Relaxed crystal structures

MnH2 (P-3m1), relaxed in r2SCAN+rVV10:
{"group": "P-3m1", "cell": {"a": 2.73, "c": 3.854}, "sites": [["Mn", "1a", 0, 0, 0], ["H", "2d", "1/3", "2/3", 0.2207]]}

PdCl2 (P-3m1), relaxed in r2SCAN+rVV10:
{"group": "P-3m1", "cell": {"a": 3.661, "c": 5.596}, "sites": [["Pd", "1a", 0, 0, 0], ["Cl", "2d", "1/3", "2/3", 0.2459]]}
